Relaxed point defects in LaAs2P3 (P21/m)

Each is one defect in a periodic cell, named by the atoms that it adds and removes. Nearby atoms may have rearranged, and its site needn't be the most stable one. Unless it was free, the lattice is the bulk crystal's, which may come from another functional.

La in place of one As atom (As15La9P24, charge +2), relaxed in r2SCAN:
48
Lattice="-9.9338 0 -0.0532 1.7422 9.8537 -5.5016 1.7422 -9.8537 -5.5016" pbc="T T T"
La -1.781 2.538 -8.855
As -5.646 -0.74 -8.85
As -0.822 -0.533 -8.835
La -6.59 2.198 -8.773
As -4.202 4.377 -7.885
La 1.853 -2.371 -7.791
La -3.106 -2.569 -7.571
As -3.971 0.532 -7.528
As 0.943 0.564 -7.49
As 1.108 4.356 -7.549
As 1.207 -5.412 -7.334
P -5.542 -3.695 -6.411
P -4.903 -5.778 -5.962
P -6.629 -7.28 -5.905
P -1.695 2.449 -5.879
P -6.712 2.469 -5.887
P -1.669 -7.356 -5.809
P -5.104 4.028 -5.783
P -6.33 5.878 -5.663
P -5.093 -8.911 -5.56
P -5.167 0.926 -5.579
P -0.056 3.946 -5.57
P -0.162 -8.934 -5.512
P -0.088 -5.846 -5.477
P -0.163 0.908 -5.511
P -6.313 8.932 -5.376
P -1.394 -4.064 -5.34
P -6.339 -0.959 -5.307
P -1.407 -0.92 -5.316
P -1.324 5.738 -5.254
P -1.433 8.977 -5.29
P 0.154 -2.488 -5.17
P 0.144 7.399 -5.165
P -4.78 7.354 -5.068
P -4.765 -2.408 -4.809
La -7.453 -4.061 -4.433
As -7.615 5.377 -3.802
As -2.56 -0.556 -3.355
La -8.394 2.401 -3.366
La -3.459 2.426 -3.398
As -2.424 -4.372 -3.31
As -7.457 -0.747 -3.289
As -2.351 5.424 -3.227
As -5.8 4.155 -2.631
La -0.077 -2.265 -2.156
As -5.689 0.443 -2.002
As -0.856 0.698 -2.047
La -4.605 -2.538 -1.872

La in place of one As atom (As15La9P24, charge -2), relaxed in r2SCAN:
48
Lattice="-9.9338 0 -0.0532 1.7422 9.8537 -5.5016 1.7422 -9.8537 -5.5016" pbc="T T T"
La -1.827 2.581 -8.961
As -5.57 -0.782 -8.899
As -0.883 -0.439 -8.949
La -6.62 2.05 -8.856
As -3.976 -5.488 -7.891
As -4.18 4.384 -7.848
La -2.905 -2.488 -7.662
As -3.909 0.567 -7.632
As 1.051 4.35 -7.599
La 2.173 -2.459 -7.54
As 1.007 0.431 -7.523
As 1.247 -5.339 -7.417
P -6.704 2.473 -5.957
P -6.642 -7.304 -5.917
P -1.688 -7.326 -5.889
P -1.672 2.477 -5.942
P -4.959 -5.828 -5.837
P -5.103 4.015 -5.764
P -5.116 0.955 -5.687
P -5.094 -8.908 -5.65
P -0.18 -8.916 -5.583
P -0.027 -5.879 -5.589
P -6.045 -3.908 -5.614
P -0.127 0.957 -5.588
P -0.099 3.997 -5.593
P -6.38 5.872 -5.632
P -6.361 8.916 -5.486
P -1.335 -4.006 -5.396
P -6.225 -1.038 -5.371
P -1.438 -0.891 -5.388
P -1.486 8.924 -5.381
P -1.423 5.811 -5.346
P 0.176 -2.39 -5.209
P -4.808 7.367 -5.184
P -4.49 -2.396 -5.082
P 0.099 7.401 -5.013
La -8.145 -4.252 -3.841
As -7.588 5.39 -3.682
As -2.64 -0.47 -3.455
La -3.593 2.467 -3.486
As -2.467 -4.327 -3.397
As -7.418 -0.931 -3.382
La -8.338 2.404 -3.367
As -2.504 5.331 -3.388
La -4.712 -2.5 -2.109
La -0.324 -2.152 -2.132
As -5.758 0.477 -2.13
As -0.884 0.813 -2.117

La in place of one As atom (As15La9P24, charge -4), loosely relaxed in r2SCAN:
48
Lattice="-9.9338 0 -0.0532 1.7422 9.8537 -5.5016 1.7422 -9.8537 -5.5016" pbc="T T T"
La -1.843 2.656 -8.971
As -5.556 -0.769 -8.887
As -0.897 -0.344 -8.913
La -6.633 2.031 -8.879
As -3.955 -5.453 -7.889
As -4.235 4.409 -7.876
As -3.862 0.565 -7.679
La -2.794 -2.463 -7.633
La 2.144 -2.501 -7.555
As 0.985 4.207 -7.643
As 1.083 0.38 -7.457
As 1.371 -5.403 -7.286
P -6.691 2.48 -5.962
P -6.629 -7.338 -5.912
P -1.721 -7.341 -5.91
P -1.661 2.46 -5.942
P -4.975 -5.821 -5.845
P -5.088 4.031 -5.782
P -5.102 0.956 -5.715
P -6.419 5.917 -5.665
P -5.046 -8.939 -5.631
P -0.184 -8.904 -5.597
P 0 -6.009 -5.556
P -6.071 -3.927 -5.615
P -0.083 0.987 -5.553
P -0.069 3.958 -5.575
P -6.38 8.913 -5.501
P -1.35 -4.001 -5.366
P -6.24 -0.994 -5.414
P -1.408 -0.875 -5.377
P -1.554 8.91 -5.362
P -1.43 5.823 -5.337
P 0.158 -2.387 -5.219
P -4.83 7.379 -5.162
P -4.538 -2.376 -5.129
P 0.072 7.437 -5.025
La -8.248 -4.314 -3.922
As -7.583 5.393 -3.706
La -3.626 2.496 -3.523
As -7.423 -1.001 -3.372
As -2.625 -0.471 -3.445
La -8.314 2.414 -3.374
As -2.468 5.361 -3.352
As -2.45 -4.261 -3.343
As -5.777 0.461 -2.16
As -0.93 0.877 -2.172
La -4.742 -2.52 -2.104
La -0.272 -2.096 -2.07

La in place of one P atom (As16La9P23, charge +2), loosely relaxed in r2SCAN:
48
Lattice="-9.9338 0 -0.0532 1.7422 9.8537 -5.5016 1.7422 -9.8537 -5.5016" pbc="T T T"
As -0.822 -0.539 -9.026
As -5.706 -0.694 -8.929
La -6.657 2.464 -8.918
La -1.624 2.461 -8.827
La 1.443 -2.203 -8.073
As 0.961 -5.457 -7.669
As -4.06 0.623 -7.682
As 0.901 0.709 -7.679
As -3.914 -5.642 -7.6
La -3.069 -2.47 -7.633
As 0.986 4.362 -7.591
As -4.037 4.213 -7.502
P -6.588 -7.369 -5.898
P -1.67 -7.425 -5.889
P -6.746 2.507 -5.934
La -6.785 -4.04 -5.849
P -1.728 2.417 -5.848
P -0.138 -5.85 -5.658
P -5.201 0.943 -5.674
P -5.118 -8.983 -5.62
P -0.081 -8.961 -5.645
P -0.122 0.912 -5.619
P -0.173 3.985 -5.627
P -4.855 -6.04 -5.53
P -6.289 -0.978 -5.453
P -1.429 5.808 -5.499
P -1.365 8.936 -5.501
P -1.36 -4.022 -5.423
P -1.291 -0.956 -5.433
P -5.133 3.927 -5.435
P -6.334 8.839 -5.445
P -6.29 5.815 -5.308
P 0.169 7.334 -5.327
P 0.281 -2.545 -5.184
P -4.606 -2.295 -5.122
P -4.729 7.355 -5.111
As -7.437 -0.653 -3.452
As -2.455 -0.615 -3.466
As -2.549 5.519 -3.485
As -2.492 -4.365 -3.44
La -8.428 2.423 -3.413
La -3.386 2.392 -3.358
As -7.39 5.491 -3.288
As -7.427 -4.361 -3.08
La -4.81 -2.512 -2.24
La 0.204 -2.529 -2.173
As -5.754 0.568 -2.154
As -0.683 0.511 -2.103

La in place of one P atom (As16La9P23, charge -2), loosely relaxed in r2SCAN:
48
Lattice="-9.9338 0 -0.0532 1.7422 9.8537 -5.5016 1.7422 -9.8537 -5.5016" pbc="T T T"
As -5.783 -0.627 -8.965
As -0.815 -0.518 -9.005
La -6.597 2.494 -8.924
La -1.549 2.514 -8.771
La 1.378 -2.235 -8.107
As 0.979 -5.495 -7.655
As -4.03 0.574 -7.664
La -3.029 -2.426 -7.576
As 0.911 0.717 -7.635
As 0.976 4.314 -7.6
As -3.867 -5.459 -7.509
As -4.014 4.303 -7.507
La -6.657 -4.038 -5.979
P -1.693 -7.433 -5.896
P -6.545 -7.349 -5.87
P -6.712 2.473 -5.924
P -1.738 2.392 -5.809
P -5.157 0.923 -5.684
P -5.119 -9.011 -5.629
P -0.077 -8.899 -5.617
P -0.116 -5.942 -5.646
P -0.117 0.941 -5.587
P -0.16 3.906 -5.628
P -4.81 -6.024 -5.468
P -5.116 3.932 -5.49
P -1.457 5.887 -5.49
P -1.389 8.866 -5.484
P -1.33 -3.985 -5.443
P -6.29 -1.005 -5.443
P -1.299 -1.033 -5.402
P -6.401 8.837 -5.445
P -6.34 5.801 -5.311
P 0.186 7.332 -5.331
P 0.315 -2.547 -5.219
P -4.572 -2.265 -5.095
P -4.788 7.352 -5.078
As -7.481 -0.616 -3.506
As -2.528 5.53 -3.473
As -2.442 -4.288 -3.441
As -2.439 -0.633 -3.424
La -8.438 2.368 -3.437
La -3.468 2.391 -3.357
As -7.514 5.353 -3.394
As -7.444 -4.369 -3.222
La -4.93 -2.546 -2.241
La 0.167 -2.523 -2.23
As -5.752 0.508 -2.12
As -0.694 0.566 -2.08

La in place of one P atom (As16La9P23, charge -4), relaxed in r2SCAN:
48
Lattice="-9.9338 0 -0.0532 1.7422 9.8537 -5.5016 1.7422 -9.8537 -5.5016" pbc="T T T"
As -0.762 -0.527 -9
As -5.688 -0.619 -8.879
La -6.552 2.531 -8.938
La -1.482 2.477 -8.694
La 1.453 -2.303 -8.126
As 1.022 -5.462 -7.57
As -3.91 0.559 -7.56
As 0.962 0.688 -7.617
As -4.135 4.311 -7.583
La -2.881 -2.415 -7.515
As 0.991 4.286 -7.549
As -3.824 -5.435 -7.444
La -6.291 -4.119 -6.2
P -1.63 -7.456 -5.87
P -6.739 2.428 -5.945
P -6.393 -7.346 -5.807
P -1.796 2.396 -5.806
P -5.008 -9.028 -5.582
P -0.012 -8.887 -5.595
P -0.096 -5.935 -5.583
P -5.141 0.933 -5.635
P -0.126 1.003 -5.593
P -0.178 3.903 -5.595
P -5.249 4.006 -5.542
P -1.439 5.952 -5.467
P -1.426 8.896 -5.548
P -4.601 -6.067 -5.366
P -1.275 -3.922 -5.36
P -6.236 -1.012 -5.396
P -1.266 -0.988 -5.362
P -6.518 5.86 -5.412
P -6.348 8.871 -5.39
P 0.188 7.406 -5.344
P 0.369 -2.47 -5.186
P -4.482 -2.215 -5.041
P -4.842 7.294 -5.043
As -8.113 5.463 -3.784
As -7.448 -4.311 -3.455
As -7.464 -0.545 -3.488
As -2.389 -4.248 -3.358
As -2.421 -0.553 -3.399
La -8.45 2.466 -3.427
As -2.498 5.515 -3.438
La -3.558 2.505 -3.332
La -4.937 -2.565 -2.201
La 0.217 -2.514 -2.234
As -5.657 0.462 -2.079
As -0.617 0.567 -2.055

As in place of one La atom (As17La7P24, charge -2), loosely relaxed in r2SCAN:
48
Lattice="-9.9338 0 -0.0532 1.7422 9.8537 -5.5016 1.7422 -9.8537 -5.5016" pbc="T T T"
As -5.771 -0.241 -9.016
As -0.745 -0.635 -8.894
La -1.646 2.446 -8.822
As -3.968 -5.505 -7.584
As 1.021 -5.443 -7.573
La -2.958 -2.522 -7.568
La 1.945 -2.4 -7.622
As -3.897 0.449 -7.553
As 0.983 0.645 -7.638
As 0.981 4.25 -7.637
As -3.897 4.439 -7.545
P -6.646 2.448 -6.068
P -6.603 -7.402 -6.041
P -1.74 2.442 -5.86
P -1.611 -7.412 -5.836
P -0.158 0.896 -5.659
P -0.166 3.998 -5.664
P -5.058 -8.964 -5.619
P -5.062 -5.838 -5.598
P -0.078 -5.842 -5.566
P -5.108 0.934 -5.638
P -5.107 3.962 -5.632
P -0.081 -8.983 -5.55
P -6.358 -4.012 -5.381
P -1.396 -3.972 -5.388
P -1.399 -0.972 -5.379
P -6.338 -0.92 -5.411
P -6.342 5.819 -5.399
P -1.413 5.864 -5.396
P -1.418 8.845 -5.399
P -6.366 8.926 -5.414
P -4.776 -2.466 -5.094
P 0.202 -2.464 -5.117
P 0.188 7.35 -5.122
P -4.796 7.382 -5.081
As -8.059 -7.465 -4.223
La -8.482 2.454 -3.581
As -7.505 -4.657 -3.484
As -2.495 -4.338 -3.396
As -7.487 -0.581 -3.432
As -2.507 -0.546 -3.405
La -3.444 2.443 -3.356
As -2.527 5.424 -3.428
As -7.477 5.492 -3.413
La 0.211 -2.557 -2.115
La -4.735 -2.449 -2.085
As -0.714 0.497 -2.059
As -5.716 0.553 -2.105

As in place of one La atom (As17La7P24, charge -4), loosely relaxed in r2SCAN:
48
Lattice="-9.9338 0 -0.0532 1.7422 9.8537 -5.5016 1.7422 -9.8537 -5.5016" pbc="T T T"
As 2.98 1.813 -9.511
As -5.848 -0.356 -9.057
La -1.642 2.418 -8.869
As -0.589 -0.64 -8.787
As -3.971 0.488 -7.668
As -3.795 -5.355 -7.554
As 0.969 -5.442 -7.62
La 1.961 -2.397 -7.609
As 1.09 0.762 -7.583
As 0.955 4.255 -7.633
La -2.816 -2.433 -7.521
As -3.851 4.392 -7.522
P -6.665 2.487 -6.065
P -6.573 -7.307 -5.992
P -1.671 -7.429 -5.924
P -1.737 2.362 -5.882
P -5.097 -8.878 -5.709
P -5.128 0.96 -5.713
P -0.179 3.933 -5.657
P -0.143 -8.977 -5.624
P -0.104 -5.88 -5.628
P -4.99 -5.838 -5.627
P -5.079 3.957 -5.623
P -6.333 -0.92 -5.478
P -0.14 0.897 -5.474
P -6.397 8.98 -5.525
P -1.368 -3.998 -5.358
P -6.334 5.865 -5.387
P -1.435 5.895 -5.445
P -1.428 8.777 -5.39
P -6.266 -3.98 -5.34
P -1.287 -0.977 -5.303
P 0.272 -2.521 -5.079
P -4.716 -2.399 -5.126
P 0.206 7.337 -5.098
P -4.837 7.477 -5.053
As -7.522 -0.531 -3.531
La -8.45 2.476 -3.502
As -2.586 5.416 -3.511
As -7.387 -4.474 -3.386
As -2.539 -4.367 -3.407
La -3.492 2.412 -3.425
As -7.396 5.507 -3.382
As -2.455 -0.659 -3.237
As -5.72 0.546 -2.199
La -4.818 -2.475 -2.095
La 0.204 -2.518 -2.098
As -0.693 0.564 -2.083

As in place of one P atom (As17La8P23, charge -4), relaxed in r2SCAN:
48
Lattice="-9.9338 0 -0.0532 1.7422 9.8537 -5.5016 1.7422 -9.8537 -5.5016" pbc="T T T"
La -6.811 2.464 -9.072
As -5.774 -0.482 -8.984
As -0.805 -0.527 -8.964
La -1.768 2.46 -8.952
As -3.898 -5.436 -7.584
As 1.043 -5.44 -7.585
La -2.893 -2.481 -7.571
La 2.061 -2.462 -7.565
As -3.869 0.472 -7.59
As 1.048 0.512 -7.58
As 1.049 4.416 -7.582
As -3.866 4.456 -7.593
P -6.675 -7.39 -6.016
P -1.723 -7.391 -5.995
As -6.782 2.464 -6.048
P -1.73 2.463 -5.985
P -5.097 -8.909 -5.668
P -0.137 -8.898 -5.665
P -5.096 -5.874 -5.668
P -0.139 -5.883 -5.668
P -5.039 0.902 -5.666
P -0.125 0.972 -5.652
P -5.037 4.024 -5.67
P -0.127 3.954 -5.654
P -6.336 -3.995 -5.401
P -1.364 -3.952 -5.379
P -6.293 -0.954 -5.4
P -1.354 -0.971 -5.392
P -6.292 5.879 -5.401
P -1.355 5.895 -5.39
P -6.338 8.921 -5.405
P -1.364 8.878 -5.381
P -4.733 -2.495 -5.055
P -4.735 7.42 -5.056
P 0.24 -2.467 -5.04
P 0.238 7.391 -5.04
As -7.52 -4.449 -3.481
As -2.552 -4.406 -3.464
As -7.495 -0.505 -3.484
As -2.532 -0.526 -3.469
La -8.554 2.464 -3.497
La -3.54 2.458 -3.468
As -7.492 5.432 -3.483
As -2.536 5.446 -3.47
La 0.316 -2.463 -2.065
La -4.636 -2.445 -2.069
As -5.644 0.507 -2.083
As -0.7 0.516 -2.082

P in place of one La atom (As16La7P25, charge -2), loosely relaxed in r2SCAN:
48
Lattice="-9.9338 0 -0.0532 1.7422 9.8537 -5.5016 1.7422 -9.8537 -5.5016" pbc="T T T"
P -5.625 2.474 -9.412
As -5.745 -0.215 -9.019
As -0.771 -0.515 -8.89
La -2.06 2.46 -8.913
As -3.992 -5.497 -7.682
As 0.997 -5.443 -7.558
La -2.947 -2.531 -7.577
La 1.947 -2.393 -7.623
As 1.031 0.64 -7.616
As 1.028 4.279 -7.619
As -3.872 0.35 -7.449
As -3.873 4.577 -7.449
P -6.626 2.46 -6.082
P -6.715 -7.387 -5.992
P -1.728 -7.393 -5.863
P -1.728 2.461 -5.923
P -5.119 -8.959 -5.726
P -5.109 -5.826 -5.731
P -0.144 0.898 -5.666
P -0.146 4.024 -5.667
P -0.144 -8.937 -5.577
P -0.145 -5.847 -5.581
P -5.115 0.92 -5.608
P -5.115 4 -5.61
P -6.352 -4.015 -5.415
P -1.392 -4.031 -5.377
P -6.333 -0.93 -5.425
P -1.374 -0.927 -5.392
P -6.335 5.85 -5.43
P -1.377 5.848 -5.389
P -6.359 8.935 -5.409
P -1.391 8.954 -5.377
P -4.777 -2.478 -5.089
P 0.193 -2.48 -5.119
P -4.782 7.398 -5.092
P 0.191 7.399 -5.115
La -8.502 2.457 -3.554
As -7.486 -4.729 -3.528
As -7.498 -0.621 -3.453
As -7.501 5.528 -3.46
As -2.517 -4.417 -3.389
As -2.507 -0.547 -3.437
La -3.424 2.458 -3.375
As -2.515 5.465 -3.438
As -5.744 0.572 -2.179
La 0.192 -2.542 -2.123
La -4.689 -2.394 -2.074
As -0.744 0.514 -2.053

P in place of one La atom (As16La7P25, charge -4), loosely relaxed in r2SCAN:
48
Lattice="-9.9338 0 -0.0532 1.7422 9.8537 -5.5016 1.7422 -9.8537 -5.5016" pbc="T T T"
As -1.081 -0.672 -9.328
La -1.672 2.372 -8.87
As -5.921 0.026 -8.799
La -3.008 -2.475 -7.908
P -7.065 2.083 -7.83
As 0.888 4.344 -7.765
As -3.971 -5.502 -7.668
As 0.928 0.715 -7.705
As 1.054 -5.415 -7.581
La 2.026 -2.336 -7.613
As -3.852 4.364 -7.625
As -3.888 0.47 -7.53
P -6.753 -7.476 -5.898
P -1.69 -7.344 -5.876
P -1.63 2.507 -5.863
P -6.432 2.308 -5.818
P -5.188 -5.952 -5.729
P -4.964 3.951 -5.654
P -0.068 4.071 -5.666
P -5.164 -9.024 -5.598
P -0.173 -8.949 -5.613
P -0.119 -5.786 -5.606
P -0.036 0.984 -5.588
P -6.324 5.698 -5.594
P -1.416 8.909 -5.6
P -1.387 -3.96 -5.52
P -4.869 0.794 -5.495
P -6.335 -4.054 -5.425
P -6.264 -0.929 -5.441
P -1.275 -0.868 -5.444
P -1.331 5.875 -5.439
P -4.726 -2.518 -5.326
P -4.7 7.198 -5.322
P -6.285 8.779 -5.228
P 0.228 -2.463 -5.128
P 0.207 7.437 -5.129
As -2.667 -4.398 -3.63
As -7.403 -0.537 -3.465
As -7.404 5.542 -3.547
As -2.471 5.467 -3.473
As -7.399 -4.448 -3.446
As -2.375 -0.639 -3.415
La -3.266 2.402 -3.292
La -8.311 2.511 -3.304
La -4.795 -2.489 -2.334
La 0.347 -2.476 -2.088
As -5.693 0.57 -2.064
As -0.681 0.557 -2.06

P in place of one La atom (As16La7P25, charge -6), loosely relaxed in r2SCAN:
48
Lattice="-9.9338 0 -0.0532 1.7422 9.8537 -5.5016 1.7422 -9.8537 -5.5016" pbc="T T T"
As -1.112 -0.657 -9.331
La -1.689 2.352 -8.914
As -5.94 0.02 -8.697
La -3.062 -2.5 -7.984
P -7.02 2.045 -7.87
As 0.906 4.446 -7.76
As -4.015 -5.593 -7.691
As 0.93 0.713 -7.723
As 1.048 -5.399 -7.615
As -3.841 4.31 -7.608
La 2.076 -2.362 -7.521
As -3.876 0.459 -7.511
P -6.77 -7.493 -5.863
P -1.675 -7.336 -5.9
P -1.593 2.516 -5.886
P -6.449 2.285 -5.823
P -5.186 -6.026 -5.719
P -0.035 4.088 -5.675
P -5.168 -9 -5.595
P -0.186 -8.955 -5.622
P -0.115 -5.77 -5.633
P 0.008 1.002 -5.586
P -4.919 3.821 -5.627
P -6.342 5.723 -5.572
P -1.462 8.901 -5.614
P -1.42 -3.945 -5.542
P -1.278 -0.86 -5.454
P -4.816 0.913 -5.465
P -1.336 5.891 -5.454
P -6.361 -3.993 -5.415
P -4.735 -2.517 -5.386
P -6.288 -0.988 -5.43
P -4.703 7.149 -5.388
P -6.266 8.693 -5.195
P 0.197 -2.473 -5.089
P 0.175 7.464 -5.102
As -2.687 -4.426 -3.654
As -2.496 5.468 -3.508
As -7.385 5.599 -3.51
As -7.33 -4.352 -3.376
As -7.377 -0.592 -3.442
As -2.402 -0.617 -3.441
La -3.29 2.426 -3.353
La -8.25 2.502 -3.259
La -4.84 -2.49 -2.389
As -0.692 0.554 -2.069
As -5.727 0.651 -2.092
La 0.417 -2.425 -1.991

P in place of one La atom (As16La7P25, charge -5, atomic moments summing to 0.4 μB), loosely relaxed in r2SCAN:
48
Lattice="-9.9338 0 -0.0532 1.7422 9.8537 -5.5016 1.7422 -9.8537 -5.5016" pbc="T T T"
As -1.096 -0.669 -9.335
La -1.676 2.353 -8.893
As -5.952 0.048 -8.707
La -3.044 -2.488 -7.964
P -7.034 2.055 -7.861
As 0.904 4.424 -7.755
As -3.999 -5.55 -7.685
As 0.922 0.719 -7.721
As 1.056 -5.4 -7.603
La 2.057 -2.343 -7.556
As -3.844 4.335 -7.623
As -3.888 0.465 -7.508
P -6.762 -7.498 -5.882
P -1.681 -7.331 -5.89
P -1.613 2.522 -5.873
P -6.438 2.292 -5.821
P -5.195 -5.995 -5.73
P -0.049 4.087 -5.671
P -5.163 -9.029 -5.58
P -0.183 -8.95 -5.63
P -0.111 -5.772 -5.623
P -0.016 1.001 -5.592
P -4.943 3.886 -5.645
P -6.322 5.697 -5.593
P -1.439 8.905 -5.612
P -1.399 -3.949 -5.525
P -1.278 -0.859 -5.453
P -4.853 0.84 -5.465
P -6.354 -4.038 -5.43
P -4.737 -2.529 -5.371
P -6.278 -0.962 -5.428
P -1.333 5.888 -5.44
P -4.692 7.16 -5.375
P -6.26 8.721 -5.195
P 0.213 -2.461 -5.101
P 0.192 7.454 -5.107
As -2.677 -4.424 -3.642
As -2.489 5.468 -3.489
As -7.39 5.576 -3.537
As -7.36 -4.395 -3.413
As -7.387 -0.559 -3.444
As -2.397 -0.626 -3.436
La -3.287 2.412 -3.325
La -8.281 2.512 -3.28
La -4.816 -2.491 -2.374
As -5.705 0.607 -2.064
As -0.689 0.557 -2.076
La 0.389 -2.44 -2.026

As in place of one P atom (As33La16P47, charge -2), relaxed in r2SCAN:
96
Lattice="-8.4513 0 10.9766 -9.9338 9.8537 -0.0532 -9.9338 -9.8537 -0.0532" pbc="T T T"
As -8.114 -4.004 0.043
P -17.993 -0.952 0.041
P -13.025 -4.02 0.055
P -13.028 -0.935 0.067
P -8.056 -0.913 0.074
P -3.097 -0.929 0.122
P -13.038 5.835 0.056
P -8.062 5.833 0.081
P -16.422 -2.489 0.306
P -11.455 -2.475 0.335
P -11.465 7.376 0.336
P -6.441 -2.389 0.381
As -14.184 -4.451 2
As -19.163 -0.506 1.982
As -14.186 -0.516 2.02
As -9.235 -0.491 2.019
La -15.185 2.433 2.038
As -14.203 5.4 1.997
As -9.218 5.412 2.031
La -10.225 -7.403 2.056
As -9.247 -4.447 2.127
As -4.256 -0.505 2.076
La -10.23 2.46 2.052
La -5.261 2.45 2.076
La -16.344 -2.481 3.313
As -17.35 0.469 3.335
La -11.386 7.385 3.346
As -12.378 -9.368 3.366
As -12.394 -5.425 3.381
La -11.395 -2.461 3.355
La -6.428 -2.481 3.373
As -12.386 0.495 3.36
As -7.422 0.474 3.38
As -17.361 4.405 3.368
As -12.403 4.43 3.366
As -7.43 4.417 3.395
P -15.121 -7.402 5.037
P -20.086 2.447 5.013
P -15.122 2.46 5.048
P -10.154 2.447 5.066
P -13.551 -8.944 5.311
P -13.554 -5.858 5.324
P -18.514 0.906 5.281
P -13.554 0.913 5.308
P -8.58 0.905 5.332
P -18.52 3.99 5.316
P -13.55 4.003 5.318
P -8.585 3.99 5.343
P -19.74 -4.027 5.526
P -19.734 -0.934 5.537
P -14.775 -4.017 5.562
P -9.809 -4.022 5.591
P -14.779 -0.926 5.562
P -9.803 -0.933 5.598
P -14.767 5.841 5.559
P -14.774 8.923 5.566
P -18.166 -2.483 5.776
P -13.21 -2.469 5.841
P -13.199 7.385 5.839
P -8.237 -2.48 5.87
La -16.932 -7.396 7.527
As -10.971 -4.453 7.533
As -20.882 -4.448 7.484
As -15.933 -4.43 7.514
As -20.888 -0.528 7.498
As -15.949 -0.49 7.503
As -10.973 -0.505 7.543
La -21.893 2.434 7.505
La -16.933 2.464 7.534
As -15.923 5.42 7.509
As -15.939 9.359 7.512
La -11.977 2.45 7.552
As -14.137 -5.461 8.847
La -23.061 -2.489 8.798
La -18.164 -2.43 8.762
As -24.049 0.456 8.813
As -19.107 0.52 8.833
La -18.094 7.383 8.825
As -19.086 -5.423 8.854
La -13.132 -2.479 8.853
As -14.131 0.481 8.852
As -9.161 0.484 8.884
As -19.109 4.431 8.852
As -14.14 4.415 8.872
P -16.847 -7.443 10.539
P -21.838 2.455 10.519
P -16.869 2.463 10.54
P -11.89 2.454 10.565
P -20.254 -5.857 10.794
P -15.257 -5.931 10.807
P -25.213 0.876 10.763
P -20.268 0.915 10.788
P -15.297 0.928 10.798
P -10.323 0.909 10.837
P -20.267 3.999 10.798
P -15.297 3.996 10.82
